Relaxed surfaces of Fe2TiSi (Fm-3m)

Miller indices refer to the conventional cell with roughly a = 5.7 Å. A slab's termination, or an adsorbate's site, needn't be the most stable one. Unless it was free, the lattice is the bulk crystal's, which may come from another functional.

A (110) slab (14 Fe, 7 Si and 7 Ti atoms), relaxed in r2SCAN:
28
Lattice="3.9913 0 0 0 5.6445 0 0 0 26.6738" pbc="T T F"
Ti 0 2.822 7.269
Si 0 0 7.368
Fe 1.996 1.326 7.438
Fe 1.996 4.319 7.438
Fe 0 1.439 9.333
Si 1.996 2.822 9.308
Fe 0 4.206 9.333
Ti 1.996 0 9.367
Si 0 0 11.345
Fe 1.996 1.416 11.346
Ti 0 2.822 11.334
Fe 1.996 4.229 11.346
Ti 1.996 0 13.337
Fe 0 1.411 13.337
Si 1.996 2.822 13.337
Fe 0 4.233 13.337
Si 0 0 15.328
Fe 1.996 1.416 15.327
Ti 0 2.822 15.34
Fe 1.996 4.229 15.327
Ti 1.996 0 17.306
Fe 0 1.439 17.341
Fe 0 4.206 17.341
Si 1.996 2.822 17.366
Fe 1.996 1.326 19.236
Fe 1.996 4.319 19.236
Si 0 0 19.306
Ti 0 2.822 19.405

A (111) slab (10 Fe, 5 Si and 5 Ti atoms), relaxed in r2SCAN with the first 8 atoms held:
20
Lattice="3.9913 0 0 -1.9956 3.4565 0 0 0 30.1795" pbc="T T F"
Si 0 2.304 12.238
Fe 1.996 1.152 13.053
Ti 0 0 13.868
Fe 0 2.304 14.682
Si 1.996 1.152 15.497
Fe 0 0 16.312
Ti 0 2.304 17.127
Fe 1.996 1.152 17.941
Ti 0 2.304 7.398
Fe 1.996 1.152 8.251
Si 0 0 8.915
Fe 0 2.304 9.754
Ti 1.996 1.152 10.611
Fe 0 0 11.418
Si 0 0 18.768
Fe 0 2.304 19.56
Ti 1.996 1.152 20.408
Fe 0 0 21.241
Si 0 2.304 21.955
Fe 1.996 1.152 22.656

A (331) slab (32 Fe, 16 Si and 16 Ti atoms), relaxed in r2SCAN:
64
Lattice="3.9913 0 0 0 17.3975 0 0 0 25.0595" pbc="T T F"
Ti 0 2.674 7.442
Fe 0 9.956 7.846
Fe 1.996 1.269 7.861
Si 0 17.378 8
Si 1.996 8.692 8.088
Fe 0 7.39 8.385
Fe 1.996 16.153 8.391
Ti 1.996 5.895 8.533
Ti 0 14.666 8.559
Fe 0 4.546 9.004
Fe 1.996 13.215 9.038
Si 1.996 3.228 9.244
Si 0 11.879 9.308
Fe 0 1.854 9.62
Fe 1.996 10.578 9.58
Ti 1.996 0.459 10
Ti 0 9.169 9.956
Fe 1.996 7.747 10.265
Fe 0 16.446 10.271
Si 0 6.406 10.549
Si 1.996 15.097 10.544
Fe 1.996 5.053 10.869
Fe 0 13.755 10.873
Ti 0 3.67 11.23
Ti 1.996 12.372 11.226
Fe 1.996 2.3 11.567
Fe 0 11.002 11.57
Si 0 0.907 11.911
Si 1.996 9.614 11.874
Fe 0 8.236 12.217
Fe 1.996 16.928 12.23
Ti 1.996 6.87 12.527
Ti 0 15.564 12.533
Fe 0 5.505 12.83
Fe 1.996 14.197 12.842
Si 1.996 4.129 13.148
Si 0 12.82 13.185
Fe 0 2.736 13.493
Fe 1.996 11.432 13.489
Ti 1.996 1.366 13.829
Ti 0 10.061 13.834
Fe 1.996 8.679 14.187
Fe 0 17.38 14.191
Si 0 7.337 14.515
Si 1.996 16.027 14.511
Fe 1.996 5.987 14.788
Fe 0 14.686 14.794
Ti 0 4.577 15.06
Ti 1.996 13.264 15.104
Fe 1.996 3.182 15.439
Fe 0 11.855 15.48
Si 0 1.808 15.815
Si 1.996 10.554 15.751
Fe 0 9.219 16.021
Fe 1.996 0.49 16.056
Ti 1.996 7.768 16.501
Ti 0 16.539 16.526
Fe 0 6.28 16.669
Fe 1.996 15.044 16.675
Si 0 13.741 16.971
Si 1.996 5.056 17.059
Fe 0 3.767 17.199
Fe 1.996 12.477 17.214
Ti 1.996 2.362 17.617

A (311) slab (28 Fe, 14 Si and 14 Ti atoms), relaxed in r2SCAN:
56
Lattice="6.9131 0 0 2.3044 7.6427 0 0 0 26.6131" pbc="T T F"
Ti 2.373 3.454 7.47
Fe 3.42 7.328 7.739
Fe 6.908 4.164 7.986
Si 4.709 4.851 8.243
Si 3.406 1.054 8.301
Fe 2.462 5.546 8.635
Fe 1.213 1.7 8.665
Ti 5.732 2.363 8.822
Ti 6.977 6.297 8.831
Fe 3.442 3.124 9.488
Fe 4.623 6.943 9.486
Si 6.876 0.014 9.905
Si 8.057 3.828 9.923
Fe 4.597 0.692 10.33
Fe 5.784 4.513 10.324
Ti 2.306 1.393 10.801
Ti 3.478 5.197 10.783
Fe 6.893 2.087 11.136
Fe 8.06 5.914 11.128
Si 4.63 2.772 11.595
Si 5.785 6.593 11.599
Fe 2.309 3.477 12.045
Fe 3.456 7.29 12.031
Ti 5.758 0.349 12.439
Ti 6.914 4.169 12.443
Fe 3.454 1.042 12.901
Fe 4.61 4.863 12.895
Si 1.152 1.737 13.307
Si 2.304 5.558 13.307
Fe 5.764 2.432 13.712
Fe 6.912 6.254 13.718
Ti 3.459 3.125 14.174
Ti 4.608 6.947 14.17
Fe 1.153 3.827 14.582
Fe 9.212 7.64 14.569
Si 4.588 0.702 15.018
Si 5.737 4.524 15.014
Fe 2.325 1.386 15.477
Fe 3.462 5.203 15.485
Ti 6.912 2.081 15.812
Ti 8.044 5.919 15.83
Fe 4.62 2.782 16.283
Fe 5.738 6.603 16.29
Si 2.342 3.46 16.709
Si 3.464 7.288 16.69
Fe 5.775 0.35 17.125
Fe 6.898 4.173 17.127
Ti 3.485 1.111 17.791
Ti 4.544 4.819 17.782
Fe 1.092 1.774 17.949
Fe 2.147 5.571 17.978
Si 5.812 2.42 18.313
Si 6.813 6.266 18.37
Fe 4.613 6.952 18.627
Fe 1.189 3.788 18.874
Ti 6.844 0.02 19.143
